Relaxed point defects in In4GeS4 (Pa-3)

Each is one defect in a periodic cell, named by the atoms that it adds and removes. Nearby atoms may have rearranged, and its site needn't be the most stable one. Unless it was free, the lattice is the bulk crystal's, which may come from another functional.

Rh in place of one Ge atom (Ge7In32RhS32, charge -3), loosely relaxed in r2SCAN:
72
Lattice="12.3045 0 0 0 12.3045 0 0 0 12.3045" pbc="T T T"
In 1.047 10.547 0.137
In 6.838 8.882 0.392
In 9.087 5.616 0.692
In 9.514 11.818 0.702
In 12.061 2.27 0.768
S 11.475 4.925 0.919
S 7.036 11.327 0.859
S 9.428 2.023 0.988
S 9.219 8.174 0.955
Ge 4.817 7.438 1.222
Rh 1.689 0.587 1.439
S 5.227 3.091 2.026
S 0.752 9.015 2.228
In 2.629 2.697 2.595
In 5.698 5.453 2.712
In 3.189 8.925 2.691
S 3.623 11.561 2.761
In 0.173 11.618 3.043
S 2.094 5.236 3.064
S 8.238 5.188 3.052
S 9.955 11.292 3.184
In 6.342 11.655 3.223
In 11.889 5.462 3.286
In 8.907 2.736 3.353
In 9.375 8.858 3.412
S 6.878 9.253 4.013
S 11.302 3.121 4.152
Ge 7.327 1.248 4.832
Ge 11.01 7.385 4.862
S 3.006 2.132 5.201
S 5.214 5.242 5.162
S 3.125 8.262 5.177
In 3.249 11.927 5.319
In 2.77 5.729 5.421
S 0.845 11.299 5.456
In 5.368 2.801 5.65
In 0.725 8.85 5.732
In 6.832 9.556 6.542
In 11.578 3.432 6.641
In 8.939 0.427 6.793
In 9.55 6.553 6.883
S 9.238 10.205 7.038
S 11.345 1.001 7.116
S 7.117 7.117 7.053
S 9.19 4.056 7.187
Ge 4.827 11.074 7.3
Ge 1.24 4.976 7.45
S 5.226 3.175 8.159
S 0.942 9.194 8.237
In 5.721 0.778 8.784
In 2.767 3.392 8.855
In 3.375 9.538 8.896
S 2.147 0.951 9.084
In 0.464 6.877 9.13
S 4.108 7.075 9.139
S 8.247 0.917 9.159
S 10.217 7.065 9.25
In 6.617 6.854 9.49
In 9.583 9.53 9.522
In 11.918 0.698 9.565
In 9.062 3.308 9.648
S 7.115 9.234 10.182
S 11.472 3.016 10.391
Ge 7.496 4.901 11.026
Ge 11.128 10.966 11.062
S 5.416 1.05 11.216
S 3.107 4.116 11.285
S 3.345 10.224 11.272
In 2.963 0.608 11.527
In 3.28 6.669 11.528
S 0.958 7.348 11.452
In 5.474 3.449 11.832

Rh in place of one Ge atom (Ge7In32RhS32, charge -2, atomic moments summing to 0.7 μB), loosely relaxed in r2SCAN:
72
Lattice="12.3045 0 0 0 12.3045 0 0 0 12.3045" pbc="T T T"
In 6.867 8.932 0.447
Rh 1.131 1.16 0.784
In 11.45 2.776 0.753
In 8.874 5.745 0.765
In 9.541 11.955 0.798
S 9.247 8.257 0.942
S 8.959 2.135 0.99
S 11.286 5.286 0.973
S 7.104 11.343 0.983
Ge 4.895 7.374 1.223
S 5.187 3.015 2.052
S 0.947 9.126 2.064
In 2.557 2.626 2.363
In 0.484 11.675 2.517
In 5.643 5.375 2.748
In 3.369 8.849 2.746
S 2.041 5.189 3.018
S 4.143 11.263 3.048
S 8.162 5.243 3.139
S 10.211 11.369 3.151
In 8.802 2.793 3.432
In 11.867 5.465 3.377
In 9.568 8.939 3.384
In 6.642 11.536 3.418
S 11.256 3.101 4.11
S 7.119 9.151 4.084
Ge 11.057 7.43 4.908
Ge 7.385 1.229 4.961
S 2.978 2.066 4.995
S 0.915 11.383 5.056
S 5.186 5.189 5.196
S 3.093 8.181 5.194
In 2.736 5.643 5.38
In 3.32 11.9 5.356
In 5.308 2.73 5.627
In 0.734 8.98 5.652
In 11.555 3.384 6.622
In 6.905 9.559 6.585
In 9.026 0.468 6.893
In 9.536 6.613 6.887
S 9.182 4.1 7.139
S 7.101 7.119 7.09
S 9.28 10.245 7.113
S 11.456 0.961 7.207
Ge 4.884 11.084 7.33
Ge 1.257 4.871 7.422
S 5.136 3.091 8.156
S 0.972 9.281 8.187
In 5.736 0.752 8.849
In 3.436 9.504 8.827
In 0.45 6.901 8.898
In 2.716 3.323 8.974
S 4.088 7.044 9.115
S 8.26 0.979 9.23
S 10.24 7.146 9.252
S 2.156 0.935 9.514
In 6.601 6.895 9.524
In 8.951 3.417 9.597
In 9.587 9.615 9.59
In 11.957 0.859 9.708
S 7.107 9.276 10.226
S 11.333 3.199 10.347
Ge 7.394 4.925 11.061
Ge 11.111 11.128 11.137
S 5.479 0.952 11.295
S 0.944 7.111 11.326
S 3.277 9.985 11.303
S 3.078 4.1 11.368
In 3.382 6.626 11.517
In 5.45 3.371 11.877
In 0.83 9.579 11.877
In 3.205 0.171 12.001

Rh in place of one Ge atom (Ge7In32RhS32, atomic moments summing to 0.6 μB), loosely relaxed in r2SCAN:
72
Lattice="12.3045 0 0 0 12.3045 0 0 0 12.3045" pbc="T T T"
In 6.899 8.896 0.392
In 9.087 5.609 0.697
In 9.468 11.822 0.73
In 12.05 2.352 0.78
S 7.019 11.348 0.876
S 9.459 2.017 0.987
S 11.488 4.945 0.952
S 9.262 8.168 0.951
Ge 4.875 7.471 1.246
Rh 1.831 0.765 1.667
S 5.339 3.124 2.025
S 0.793 9.059 2.073
In 2.888 2.919 2.639
In 5.789 5.509 2.746
In 3.256 8.992 2.665
S 3.675 11.603 2.786
In 0.174 11.41 2.865
S 2.103 5.293 2.997
S 8.3 5.188 3.077
S 9.993 11.282 3.163
In 11.862 5.418 3.344
In 6.448 11.671 3.272
In 8.952 2.721 3.366
In 9.378 8.824 3.415
S 6.895 9.258 4.021
S 11.384 3.036 4.115
Ge 7.356 1.283 4.878
Ge 11.002 7.375 4.897
S 2.994 2.169 5.131
S 3.075 8.308 5.143
S 5.225 5.256 5.164
S 0.821 11.339 5.287
In 3.242 11.943 5.329
In 2.797 5.774 5.385
In 5.379 2.825 5.682
In 0.683 8.9 5.746
In 11.597 3.379 6.615
In 6.82 9.551 6.553
In 8.92 0.443 6.861
In 9.514 6.545 6.897
S 9.216 10.223 7.043
S 11.355 0.954 7.145
S 7.085 7.116 7.063
S 9.227 4.039 7.179
Ge 4.836 11.118 7.316
Ge 1.261 4.944 7.376
S 5.19 3.171 8.193
S 0.927 9.271 8.256
In 5.717 0.793 8.841
In 2.746 3.437 8.906
In 0.437 6.891 8.94
In 3.374 9.626 8.922
S 8.234 0.933 9.239
S 2.103 0.984 9.239
S 4.083 7.171 9.203
S 10.221 7.101 9.256
In 6.609 6.895 9.499
In 9.536 9.551 9.495
In 11.877 0.721 9.577
In 9.069 3.336 9.648
S 7.093 9.279 10.189
S 11.475 3.015 10.435
Ge 7.503 4.928 11.013
Ge 11.019 11.028 11.053
S 5.307 1.014 11.291
S 3.105 4.107 11.35
S 0.923 7.086 11.373
S 3.065 10.285 11.387
In 2.879 0.569 11.599
In 3.367 6.63 11.568
In 5.503 3.445 11.799
In 0.693 9.527 11.866

As in place of one S atom (AsGe8In32S31, charge -1), relaxed in r2SCAN:
72
Lattice="12.3045 0 0 0 12.3045 0 0 0 12.3045" pbc="T T T"
In 11.559 2.767 0.444
In 6.879 8.926 0.446
In 8.933 5.691 0.726
In 9.537 11.856 0.735
S 11.373 5.203 0.934
S 9.266 8.218 0.939
S 7.107 11.355 0.947
S 9.189 2.06 0.952
Ge 1.243 1.241 1.244
Ge 4.941 7.343 1.227
S 5.194 3.038 2.056
S 0.958 9.184 2.059
In 3.419 8.87 2.724
In 2.76 2.754 2.752
In 0.446 11.556 2.767
In 5.698 5.416 2.866
S 2.061 5.188 3.043
S 4.078 11.333 3.006
S 8.276 5.173 3.079
S 10.229 11.321 3.105
In 8.877 2.724 3.415
In 11.865 5.38 3.38
In 9.547 8.873 3.391
In 6.595 11.558 3.379
S 11.339 3.009 4.073
S 7.106 9.179 4.08
Ge 7.351 1.224 4.934
Ge 11.071 7.379 4.899
S 3.035 2.054 5.187
S 3.094 8.264 5.173
S 0.935 11.365 5.202
As 5.422 5.398 5.407
In 2.881 5.687 5.419
In 3.381 11.858 5.378
In 5.415 2.858 5.689
In 0.739 8.922 5.69
In 11.559 3.384 6.592
In 6.919 9.589 6.589
In 8.931 0.448 6.877
In 9.576 6.592 6.91
S 11.363 0.95 7.097
S 9.173 4.082 7.098
S 9.306 10.24 7.101
S 7.189 7.201 7.194
Ge 1.233 4.931 7.343
Ge 4.897 11.07 7.378
S 0.947 9.259 8.22
S 5.176 3.077 8.269
In 5.692 0.726 8.932
In 2.727 3.415 8.876
In 0.451 6.874 8.924
In 3.397 9.542 8.875
S 2.065 0.955 9.188
S 4.08 7.098 9.178
S 8.218 0.944 9.263
S 10.243 7.099 9.293
In 11.858 0.74 9.53
In 8.88 3.393 9.54
In 9.551 9.546 9.548
In 6.591 6.912 9.581
S 11.329 3.11 10.23
S 7.103 9.298 10.24
Ge 7.382 4.897 11.065
Ge 11.063 11.056 11.053
S 3.012 4.073 11.339
S 3.111 10.226 11.326
S 5.202 0.932 11.373
S 0.952 7.095 11.356
In 2.768 0.439 11.559
In 3.384 6.591 11.562
In 5.385 3.377 11.86
In 0.742 9.527 11.854

As in place of one S atom (AsGe8In32S31, charge +1), loosely relaxed in r2SCAN:
72
Lattice="12.3045 0 0 0 12.3045 0 0 0 12.3045" pbc="T T T"
In 6.86 8.934 0.309
In 11.622 2.782 0.435
In 9.033 5.719 0.672
In 9.544 11.875 0.692
S 9.248 8.242 0.844
S 9.234 2.092 0.928
S 7.12 11.349 0.863
S 11.464 5.21 0.956
Ge 4.882 7.471 1.206
Ge 1.311 1.314 1.316
S 0.934 9.229 2.092
S 5.29 3.22 2.221
In 2.842 2.84 2.84
In 5.89 5.648 2.812
In 3.385 8.972 2.754
In 0.437 11.618 2.778
S 4.067 11.431 3.039
S 8.381 5.236 3.076
S 10.213 11.356 3.077
S 2.228 5.289 3.229
In 9.532 8.908 3.297
In 6.582 11.594 3.29
In 8.979 2.755 3.381
In 11.984 5.433 3.389
S 7.057 9.177 3.966
S 11.437 3.049 4.058
Ge 11.065 7.439 4.825
Ge 7.479 1.206 4.875
S 3.083 8.381 5.237
S 0.957 11.467 5.207
S 3.226 2.226 5.288
In 3.395 11.981 5.422
As 5.459 5.463 5.464
In 2.808 5.895 5.661
In 0.678 9.034 5.723
In 5.659 2.815 5.891
In 6.719 9.501 6.449
In 11.589 3.29 6.575
In 9.507 6.452 6.715
S 6.837 6.831 6.829
In 8.931 0.304 6.859
S 9.139 10.051 7.02
S 11.348 0.862 7.109
S 9.173 3.971 7.06
Ge 4.823 11.061 7.43
Ge 1.208 4.865 7.474
S 0.847 9.236 8.249
S 5.247 3.07 8.384
In 0.31 6.847 8.935
In 3.3 9.531 8.907
In 5.722 0.666 9.033
In 2.765 3.382 8.974
S 10.059 7.02 9.133
S 8.245 0.843 9.248
S 2.101 0.932 9.234
S 3.974 7.056 9.17
In 11.883 0.697 9.534
In 8.913 3.296 9.535
In 6.459 6.72 9.501
In 9.497 9.491 9.489
S 7.031 9.136 10.059
S 11.364 3.08 10.212
Ge 11.023 11.008 11.006
Ge 7.435 4.824 11.061
S 0.88 7.104 11.347
S 3.049 4.059 11.431
S 3.085 10.21 11.359
S 5.206 0.95 11.466
In 2.78 0.433 11.625
In 3.307 6.573 11.587
In 0.704 9.529 11.875
In 5.433 3.385 11.979

As in place of one S atom (AsGe8In32S31, charge +3), loosely relaxed in r2SCAN:
72
Lattice="12.3045 0 0 0 12.3045 0 0 0 12.3045" pbc="T T T"
In 11.575 2.932 0.259
In 6.871 8.94 0.442
In 8.913 5.738 0.706
In 9.455 11.867 0.658
S 9.265 2.082 0.938
S 11.356 5.294 0.949
S 9.258 8.256 0.938
S 7.023 11.382 0.925
Ge 1.252 1.492 1.163
Ge 4.997 7.265 1.217
S 5.282 2.954 2.104
As 1.984 10.492 2.543
In 2.839 2.853 2.728
In 5.789 5.323 2.777
In 3.53 8.427 3.01
S 4.087 11.327 2.97
In 12.064 0.499 3.115
S 8.295 5.225 3.123
S 2.114 5.291 3.119
S 9.992 11.328 3.115
In 8.809 2.765 3.359
In 11.903 5.337 3.364
In 9.499 8.732 3.412
In 7.072 11.53 3.393
S 7.057 9.11 4.049
S 11.322 2.923 4.082
S 1.102 11.064 4.617
Ge 11.024 7.261 4.942
Ge 7.388 1.27 4.98
S 2.968 2.078 5.18
S 5.234 5.165 5.208
In 3.506 11.929 5.387
In 2.812 5.627 5.546
S 3.167 8.163 5.479
In 5.361 2.757 5.765
In 0.716 8.746 5.805
In 6.87 9.457 6.572
In 11.566 3.28 6.656
In 8.967 0.374 6.89
In 9.478 6.483 6.931
S 11.453 0.791 6.956
S 9.255 10.153 7.028
S 9.165 3.97 7.051
S 7.062 7.036 7.111
Ge 4.938 11.039 7.411
Ge 1.234 4.811 7.458
S 5.199 3.089 8.265
S 0.953 9.236 8.313
In 5.739 0.717 8.942
In 3.474 9.493 8.918
In 2.758 3.344 8.985
In 0.39 6.78 8.987
S 2.069 0.899 9.213
S 4.019 7.041 9.228
S 8.26 0.893 9.262
S 10.186 7.064 9.281
In 11.857 0.742 9.44
In 8.834 3.365 9.516
In 6.542 6.841 9.546
In 9.44 9.507 9.48
S 11.327 3.142 10.068
S 7.017 9.24 10.218
Ge 10.899 11.119 10.924
Ge 7.373 4.876 11.065
In 0.658 9.594 11.217
S 5.19 0.915 11.364
S 3.007 4.038 11.427
S 0.9 7.145 11.428
S 3.069 10.191 11.411
In 2.771 0.399 11.584
In 3.33 6.563 11.613
In 5.408 3.345 11.886

As in place of one S atom (AsGe8In32S31, atomic moments summing to 0.6 μB), relaxed in r2SCAN:
72
Lattice="12.3045 0 0 0 12.3045 0 0 0 12.3045" pbc="T T T"
In 11.562 2.735 0.412
In 6.844 8.927 0.415
In 8.921 5.72 0.732
In 9.5 11.914 0.715
S 9.154 2.121 0.918
S 11.353 5.177 0.854
S 9.229 8.25 0.906
S 7.079 11.356 0.944
Ge 1.213 1.206 1.307
Ge 4.899 7.389 1.278
S 5.252 3.007 2.079
As 0.78 8.965 2.273
In 2.798 2.72 2.739
In 5.748 5.394 2.761
In 0.401 11.503 2.84
In 3.374 8.828 2.856
S 2.183 5.184 3.017
S 8.273 5.227 3.123
S 4.06 11.31 3.069
S 10.148 11.499 3.129
In 11.971 5.392 3.239
In 9.489 9.048 3.332
In 8.91 2.765 3.379
In 6.566 11.576 3.373
S 11.364 3.107 4.054
Ge 11.633 7.818 4.142
S 7.102 9.193 4.085
Ge 7.407 1.246 4.898
S 3.068 2.114 5.205
S 5.248 5.196 5.198
S 3.29 8.206 5.342
S 0.97 11.449 5.299
In 2.817 5.694 5.423
In 3.402 11.914 5.429
In 5.445 2.779 5.735
In 0.944 9.022 5.808
In 11.551 3.383 6.585
In 6.847 9.541 6.62
In 8.907 0.428 6.889
In 9.488 6.624 6.853
S 11.334 0.948 7.08
S 9.175 4.075 7.076
S 7.037 7.106 7.086
S 9.244 10.212 7.088
Ge 1.251 4.878 7.372
Ge 4.866 11.063 7.441
S 5.199 3.114 8.253
S 0.926 9.261 8.286
In 2.743 3.383 8.925
In 0.432 6.849 8.899
In 5.698 0.735 8.951
In 3.38 9.555 9
S 2.076 0.932 9.216
S 4.051 7.101 9.22
S 10.219 7.112 9.236
S 8.215 0.962 9.265
In 11.861 0.708 9.509
In 8.913 3.409 9.539
In 6.568 6.875 9.526
In 9.508 9.555 9.544
S 11.363 3.088 10.199
S 7.057 9.266 10.202
Ge 7.39 4.901 11.057
Ge 11.023 11.048 11.053
S 0.932 7.026 11.318
S 5.167 0.915 11.378
S 3.036 4.05 11.372
S 2.989 10.177 11.449
In 2.726 0.404 11.614
In 3.367 6.575 11.603
In 5.417 3.35 11.864
In 0.586 9.416 11.943

As in place of one S atom (AsGe8In32S31, charge +2, atomic moments summing to 0.6 μB), loosely relaxed in r2SCAN:
72
Lattice="12.3045 0 0 0 12.3045 0 0 0 12.3045" pbc="T T T"
In 11.487 2.888 0.375
In 6.952 8.928 0.406
In 8.929 5.741 0.731
In 9.512 11.903 0.735
S 9.157 2.107 0.938
S 11.375 5.297 0.928
S 9.328 8.253 0.887
S 7.099 11.363 0.913
Ge 5.054 7.308 1.243
Ge 1.156 1.507 1.331
As 1.612 9.63 1.646
S 5.212 2.988 2.125
In 0.359 11.781 2.737
In 2.768 2.881 2.82
In 5.792 5.337 2.812
In 3.856 8.828 3.006
S 8.295 5.222 3.132
S 2.112 5.326 3.109
S 10.212 11.324 3.085
S 4.15 11.355 3.091
In 9.524 8.864 3.345
In 8.934 2.768 3.401
In 11.885 5.394 3.364
In 6.662 11.63 3.358
S 11.39 3.026 4.043
S 7.079 9.198 4.005
Ge 7.432 1.273 4.928
Ge 11.001 7.348 4.879
S 0.966 11.302 5.125
S 3.024 2.118 5.246
S 5.229 5.188 5.243
S 3.097 8.196 5.431
In 3.38 11.921 5.415
In 2.794 5.625 5.522
In 0.615 8.92 5.719
In 5.428 2.756 5.77
In 6.949 9.556 6.512
In 11.524 3.35 6.555
In 8.934 0.426 6.899
In 9.483 6.557 6.881
S 11.381 0.914 7.032
S 9.315 10.211 7.014
S 9.146 4.049 7.069
S 7.069 7.126 7.077
Ge 4.967 11.086 7.347
Ge 1.23 4.773 7.442
In 3.517 9.069 8.093
S 5.188 3.033 8.296
S 0.987 9.148 8.297
In 5.679 0.67 9.035
In 2.751 3.319 8.991
In 0.37 6.71 8.972
S 4.068 6.891 9.167
S 2.059 0.859 9.319
S 8.204 0.914 9.277
S 10.18 7.117 9.252
In 11.834 0.838 9.466
In 8.844 3.381 9.526
In 6.6 6.831 9.516
In 9.417 9.56 9.467
S 11.319 3.199 10.174
S 7.004 9.241 10.185
Ge 10.846 11.203 10.896
Ge 7.383 4.879 11.086
In 0.558 9.61 11.1
S 5.126 0.903 11.444
S 3.01 4.096 11.422
S 0.934 7.181 11.382
In 3.368 6.625 11.615
In 2.673 0.597 11.755
In 5.391 3.362 11.91
S 2.815 10.267 12.139

Cr in place of one Ge atom (CrGe7In32S32, charge +2, atomic moments summing to 3.3 μB), loosely relaxed in r2SCAN:
72
Lattice="12.3045 0 0 0 12.3045 0 0 0 12.3045" pbc="T T T"
In 11.486 2.824 0.427
In 6.89 8.943 0.366
In 8.939 5.745 0.644
In 9.558 11.817 0.701
S 9.172 2.045 0.922
S 9.254 8.242 0.925
S 7.101 11.36 0.893
S 11.368 5.246 0.953
Ge 4.867 7.408 1.086
S 4.918 2.835 1.911
S 0.848 9.307 2.099
Cr 3.047 1.022 2.334
In 5.865 5.496 2.596
In 3.221 8.756 2.619
In 0.577 11.821 2.758
S 4.086 11.255 3
S 8.25 5.126 3.052
S 10.29 11.432 3.078
S 1.838 5.805 3.183
In 3.139 3.831 3.317
In 6.66 11.526 3.325
In 8.924 2.655 3.38
In 11.601 5.482 3.424
In 9.562 9.01 3.367
S 11.363 3.06 4.028
S 7.078 9.158 4.019
S 2.956 1.828 4.741
Ge 7.426 1.161 4.895
S 4.89 4.987 4.915
Ge 10.929 7.465 4.956
S 3.127 8.457 5.198
S 0.908 11.379 5.268
In 3.356 11.398 5.46
In 5.323 2.539 5.65
In 2.653 6.056 5.703
In 0.61 8.985 5.751
In 6.899 9.449 6.54
In 11.522 3.377 6.554
In 8.978 0.383 6.883
In 9.422 6.57 6.896
S 6.959 6.981 6.97
S 11.4 0.951 7.092
S 9.155 4.052 7.075
S 9.268 10.167 7.074
Ge 4.979 10.992 7.448
Ge 1.151 4.884 7.503
S 5.081 3.068 8.081
S 0.928 9.239 8.266
In 5.743 0.748 8.856
In 2.66 3.292 8.928
In 0.337 6.895 8.988
In 3.387 9.554 8.955
S 4.022 7.067 9.082
S 8.256 0.942 9.215
S 10.128 7.07 9.27
S 2.128 0.878 9.405
In 6.538 6.87 9.44
In 11.919 0.687 9.528
In 8.927 3.374 9.529
In 9.523 9.538 9.542
S 11.404 3.089 10.223
S 7.059 9.244 10.154
Ge 7.39 4.919 10.992
Ge 11.069 11.029 11.022
S 5.354 0.95 11.26
S 2.998 4.053 11.322
In 3.323 6.56 11.437
S 0.902 7.105 11.395
S 3.164 10.168 11.389
In 5.389 3.368 11.69
In 2.92 0.445 11.862
In 0.763 9.56 11.87

Cr in place of one Ge atom (CrGe7In32S32, charge +4), loosely relaxed in r2SCAN:
72
Lattice="12.3045 0 0 0 12.3045 0 0 0 12.3045" pbc="T T T"
In 11.46 2.661 0.246
Cr 12.049 12.216 0.174
In 6.964 8.894 0.352
In 9.079 5.663 0.587
S 8.922 2.437 0.926
S 9.338 8.213 0.912
S 7.206 11.321 0.949
S 11.489 5.058 0.961
Ge 4.972 7.388 1.154
S 11.294 0.196 2.023
S 5.442 3.041 2.116
S 1.122 8.966 2.167
In 1.399 11.393 2.528
In 5.952 5.495 2.668
In 3.596 8.724 2.891
S 2.08 5.432 3.136
S 8.407 5.362 3.125
S 4.024 11.331 3.071
In 11.862 5.333 3.425
In 9.176 8.144 3.416
In 6.682 11.665 3.368
In 8.947 2.818 3.516
In 3.458 3.448 3.492
S 6.946 9.208 4.027
S 11.406 2.965 4.108
S 5.031 5.019 5.042
Ge 11.077 7.324 4.994
S 0.897 11.505 4.979
Ge 7.463 1.264 5.054
S 3.121 8.398 5.36
S 3.081 2.06 5.472
In 3.35 11.831 5.524
In 2.696 5.948 5.613
In 0.642 9.089 5.669
In 5.509 2.718 6.047
In 11.557 3.29 6.639
In 6.805 9.446 6.579
In 9.451 6.463 6.906
S 6.997 6.994 7.023
S 9.221 10.142 7.043
In 8.936 0.35 7.084
S 9.116 3.941 7.051
S 11.37 0.835 7.203
Ge 1.194 4.891 7.479
Ge 4.89 11.015 7.482
S 0.831 9.322 8.215
S 5.287 3.101 8.49
In 0.375 6.921 8.926
In 3.303 9.493 8.89
In 2.777 3.478 9.008
In 5.555 0.633 9.187
S 2.148 1.008 9.181
S 3.961 7.038 9.182
S 10.147 6.977 9.299
In 9.442 9.357 9.402
In 8.812 3.454 9.533
In 6.475 6.864 9.477
S 8.184 0.89 9.569
In 11.984 0.947 9.609
S 11.3 3.322 10.092
S 7.057 9.282 10.157
Ge 11.036 10.913 10.866
Ge 7.314 4.937 11.065
S 3.223 10.196 11.33
S 0.834 7.143 11.371
S 2.957 4.077 11.481
In 2.489 0.385 11.649
S 4.978 0.915 11.599
In 3.276 6.591 11.587
In 5.346 3.37 11.875
In 0.928 9.522 12.003
In 9.063 0.191 12.156

Cr in place of one Ge atom (CrGe7In32S32, atomic moments summing to 3.3 μB), loosely relaxed in r2SCAN:
72
Lattice="12.3045 0 0 0 12.3045 0 0 0 12.3045" pbc="T T T"
In 11.584 3.095 0.413
In 6.864 9.004 0.487
In 8.741 5.82 0.777
In 9.607 11.865 0.772
S 9.334 2.102 0.922
S 11.164 5.49 0.947
S 9.218 8.312 0.994
S 7.138 11.434 0.98
Ge 4.918 7.379 1.248
In 1.985 3.293 1.257
S 4.786 2.885 1.931
S 0.891 9.256 2.128
Cr 3.083 1.081 2.482
In 5.501 5.251 2.714
In 3.264 8.753 2.736
S 1.957 5.376 2.841
In 0.714 11.795 2.841
S 8.024 5.104 3.066
S 4.157 11.22 3.116
S 10.38 11.446 3.118
In 8.924 2.731 3.366
In 11.779 5.536 3.356
In 9.649 9.031 3.425
In 6.691 11.544 3.423
S 11.337 3.127 4.037
S 7.169 9.181 4.085
S 3.008 1.866 4.805
Ge 7.427 1.246 4.913
Ge 11.026 7.438 4.964
S 5.111 5.092 5.151
S 3.101 8.094 5.191
In 2.679 5.563 5.301
S 0.949 11.255 5.339
In 3.351 11.766 5.52
In 5.28 2.635 5.566
In 0.762 8.851 5.773
In 11.496 3.378 6.563
In 6.904 9.493 6.587
In 8.978 0.435 6.888
In 9.486 6.586 6.898
S 11.414 0.95 7.119
S 9.128 4.076 7.078
S 7.044 7.055 7.073
S 9.262 10.217 7.14
Ge 1.193 4.851 7.371
Ge 4.942 11.004 7.427
S 5.061 3.029 8.092
S 0.958 9.222 8.29
In 5.744 0.732 8.844
In 2.637 3.25 8.871
In 0.436 6.85 8.939
In 3.396 9.575 8.964
S 4.045 7.098 9.144
S 8.255 0.99 9.23
S 10.209 7.075 9.273
S 2.08 0.901 9.545
In 8.908 3.437 9.539
In 6.545 6.898 9.51
In 11.863 0.745 9.585
In 9.545 9.528 9.587
S 11.357 3.171 10.187
S 7.091 9.253 10.253
Ge 7.371 4.937 11.038
Ge 11.07 11.04 11.072
S 5.355 0.911 11.259
S 3.105 4.165 11.29
S 0.95 7.068 11.375
S 3.149 10.165 11.422
In 3.402 6.744 11.534
In 5.484 3.298 11.804
In 0.747 9.524 11.914
In 2.962 0.409 11.99

Cr in place of one Ge atom (CrGe7In32S32, charge -2, atomic moments summing to 3.2 μB), loosely relaxed in r2SCAN:
72
Lattice="12.3045 0 0 0 12.3045 0 0 0 12.3045" pbc="T T T"
In 11.86 3.191 0.227
In 6.848 9.013 0.454
In 8.824 5.753 0.753
In 9.64 11.933 0.848
S 9.37 2.141 0.916
S 11.266 5.499 0.951
S 9.19 8.274 0.982
S 7.156 11.436 0.951
Cr 0.936 1.101 1.093
Ge 4.923 7.386 1.236
S 5.128 3.016 2.071
S 0.951 8.978 2.137
In 2.497 2.634 2.703
In 5.668 5.351 2.74
In 3.392 8.823 2.795
In 0.565 11.452 2.864
S 2.065 5.253 3.045
S 8.19 5.189 3.117
S 4.077 11.282 3.073
S 10.209 11.307 3.22
In 8.932 2.743 3.313
In 11.876 5.464 3.369
In 9.523 8.909 3.435
In 6.592 11.546 3.381
S 11.337 3.097 4.075
S 7.069 9.165 4.104
Ge 7.42 1.248 4.861
Ge 11.053 7.401 4.931
S 5.206 5.186 5.191
S 3.052 2.059 5.261
S 3.161 8.196 5.262
S 0.956 11.274 5.34
In 2.765 5.679 5.396
In 3.368 11.868 5.45
In 5.413 2.743 5.674
In 0.771 8.857 5.766
In 11.516 3.4 6.6
In 6.898 9.542 6.618
In 8.929 0.444 6.865
In 9.53 6.607 6.907
S 9.111 4.099 7.04
S 11.345 0.963 7.096
S 7.097 7.105 7.108
S 9.273 10.233 7.141
Ge 1.239 4.885 7.376
Ge 4.91 11.053 7.407
S 5.254 3.118 8.207
S 0.969 9.214 8.276
In 2.787 3.355 8.827
In 5.721 0.737 8.917
In 0.452 6.841 8.948
In 3.425 9.509 8.908
S 2.11 0.926 8.99
S 4.104 7.057 9.136
S 8.243 0.966 9.245
S 10.235 7.115 9.286
In 8.844 3.433 9.496
In 6.606 6.892 9.544
In 11.929 0.838 9.563
In 9.606 9.598 9.617
S 11.31 3.275 10.004
S 7.124 9.272 10.237
Ge 7.343 4.886 11.07
Ge 11.16 11.121 11.13
S 5.195 0.913 11.314
S 3.054 4.08 11.273
S 3.22 10.118 11.335
S 0.993 7.082 11.355
In 2.698 0.401 11.501
In 3.422 6.59 11.526
In 5.386 3.316 11.89
In 0.839 9.542 11.946

Cr in place of one Ge atom (CrGe7In32S32, charge -4, atomic moments summing to 3.1 μB), loosely relaxed in r2SCAN:
72
Lattice="12.3045 0 0 0 12.3045 0 0 0 12.3045" pbc="T T T"
In 6.8 8.996 0.444
In 11.502 2.993 0.465
Cr 0.909 1.023 0.709
In 8.823 5.745 0.757
In 9.642 11.934 0.815
S 9.028 2.141 0.942
S 11.248 5.434 1.011
S 9.158 8.257 0.964
S 7.13 11.385 1.008
Ge 4.869 7.393 1.233
S 5.173 3.021 2.036
S 0.921 9.053 2.151
In 2.497 2.508 2.442
In 5.636 5.369 2.726
In 3.339 8.856 2.778
In 0.445 11.626 2.755
S 2.035 5.172 3.013
S 8.158 5.207 3.135
S 4.095 11.278 3.109
S 10.121 11.316 3.242
In 8.87 2.75 3.374
In 11.872 5.43 3.406
In 9.508 8.897 3.413
In 6.624 11.526 3.435
S 11.314 3.048 4.1
S 7.052 9.113 4.093
Ge 11.044 7.403 4.92
Ge 7.481 1.199 4.963
S 3.057 2.064 5.119
S 5.187 5.189 5.172
S 3.102 8.174 5.229
S 0.899 11.33 5.272
In 2.73 5.639 5.36
In 3.31 11.895 5.46
In 5.416 2.726 5.611
In 0.729 8.913 5.736
In 11.56 3.316 6.647
In 6.908 9.545 6.602
In 9.131 0.43 6.93
In 9.528 6.568 6.883
S 9.136 4.06 6.995
S 7.096 7.099 7.116
S 9.276 10.203 7.116
S 11.488 0.994 7.446
Ge 1.246 4.873 7.387
Ge 4.9 11.056 7.382
S 5.322 3.181 8.135
S 0.95 9.191 8.255
In 5.751 0.786 8.824
In 2.867 3.366 8.795
S 2.397 0.918 8.944
In 3.411 9.494 8.882
In 0.419 6.805 8.977
S 4.053 7.023 9.111
S 8.269 0.998 9.228
S 10.209 7.009 9.253
In 8.916 3.458 9.473
In 6.552 6.885 9.546
In 9.553 9.521 9.66
S 11.297 3.555 10.142
In 0.038 1.15 10.153
S 6.982 9.262 10.232
Ge 7.377 4.901 11.035
Ge 11.127 11.189 11.029
S 5.451 0.933 11.266
S 3.091 4.064 11.255
S 3.234 10.07 11.313
S 0.957 7.12 11.378
In 3.004 0.392 11.54
In 3.371 6.59 11.523
In 5.45 3.341 11.868
In 0.78 9.629 11.958
